Relaxed crystal structures

Ca3Cr2O7 (Cmc21), relaxed in r2SCAN+U:
{"group": "Cmc2_1", "cell": {"a": 19.078, "b": 5.315, "c": 5.337}, "sites": [["Ca", "4a", 0, 0.2469, 0.035], ["Ca", "8b", 0.185, 0.2408, 0.9771], ["Cr", "8b", 0.0985, 0.7487, 0.0028], ["O", "4a", 0, 0.3086, 0.4928], ["O", "8b", 0.1083, 0.4726, 0.2162], ["O", "8b", 0.0858, 0.0273, 0.7919], ["O", "8b", 0.1963, 0.7992, 0.0104]]}

In2Cr2O7 (Cc), relaxed in r2SCAN:
{"group": "Cc", "cell": {"a": 9.796, "b": 9.834, "c": 6.888, "beta": 134.37}, "sites": [["In", "4a", 0, 0.0119, 0], ["In", "4a", 0.2097, 0.2708, 0.9711], ["Cr", "4a", 0.2362, 0.2585, 0.4789], ["Cr", "4a", 0.4688, 0.0097, 0.9652], ["O", "4a", 0.1573, 0.3512, 0.6108], ["O", "4a", 0.1938, 0.3912, 0.2287], ["O", "4a", 0.268, 0.1106, 0.6961], ["O", "4a", 0.2736, 0.1353, 0.301], ["O", "4a", 0.4775, 0.3288, 0.7101], ["O", "4a", 0.4794, 0.3715, 0.2144], ["O", "4a", 0.4891, 0.0686, 0.2333]]}

SrCrO3 (C2221), relaxed in r2SCAN+U:
{"group": "C222_1", "cell": {"a": 5.507, "b": 9.401, "c": 9.117}, "sites": [["Sr", "4a", -0.0143, 0, 0], ["Sr", "4b", 0, 0.3279, 0.25], ["Cr", "8c", 1.0137, 0.3366, 0.6126], ["O", "4a", 0.4776, 0, 0], ["O", "8c", 0.2303, 0.2497, 0.0138], ["O", "4b", 0, 0.8167, 0.25], ["O", "8c", 0.7298, 0.0864, 0.2373]]}

Tm2Cr2O7 (I41/a), relaxed in r2SCAN+U:
{"group": "I4_1/a", "origin": 2, "cell": {"a": 6.966, "c": 9.835}, "sites": [["Tm", "8c", 0, 0, 0], ["Cr", "8d", 0, 0, 0.5], ["O", "4a", 0, 0.25, 0.125], ["O", "8e", 0, 0.25, 0.4195], ["O", "16f", 0.2041, 0.0442, 0.6308]]}

Tm2Cr2O7 (P21), relaxed in r2SCAN+U:
{"group": "P2_1", "cell": {"a": 6.806, "b": 6.783, "c": 12.069, "beta": 91.61}, "sites": [["Tm", "2a", 0.1093, 0, 0.2536], ["Tm", "2a", 0.1137, 0.7379, 0.5134], ["Tm", "2a", 0.3841, 0.7301, 0.7672], ["Tm", "2a", 0.3857, 0.0045, 0.0084], ["Cr", "2a", 0.1158, 0.4689, 0.2864], ["Cr", "2a", 0.149, 0.5116, 0.004], ["Cr", "2a", 0.3498, 0.2348, 0.4612], ["Cr", "2a", 0.3955, 0.2665, 0.749], ["O", "2a", 0.0762, 0.9977, 0.0718], ["O", "2a", 0.0795, 0.7947, 0.7019], ["O", "2a", 0.0922, 0.5497, 0.1416], ["O", "2a", 0.1066, 0.7149, 0.3335], ["O", "2a", 0.1664, 0.4266, 0.4622], ["O", "2a", 0.1687, 0.0427, 0.4461], ["O", "2a", 0.2081, 0.4457, 0.7564], ["O", "2a", 0.3054, 0.285, 0.2855], ["O", "2a", 0.3204, 0.6929, 0.9512], ["O", "2a", 0.3305, 0.3245, 0.0049], ["O", "2a", 0.3871, 0.0443, 0.8248], ["O", "2a", 0.4066, 0.7205, 0.5846], ["O", "2a", 0.422, 0.9446, 0.197], ["O", "2a", 0.4229, 0.2099, 0.6094]]}

Tm2Cr2O7 (Cm), relaxed in r2SCAN+U:
{"group": "Cm", "cell": {"a": 6.594, "b": 9.2, "c": 5.045, "beta": 101.19}, "sites": [["Tm", "4b", 0, 0.1903, 0], ["Cr", "2a", 0.2387, 0, 0.604], ["Cr", "2a", 0.7288, 0, 0.4066], ["O", "2a", 0.1008, 0, 0.2638], ["O", "2a", 0.5052, 0, 0.5341], ["O", "2a", 0.9353, 0, 0.7079], ["O", "4b", 0.2298, 0.3411, 0.2059], ["O", "4b", 0.2643, 0.1652, 0.7869]]}
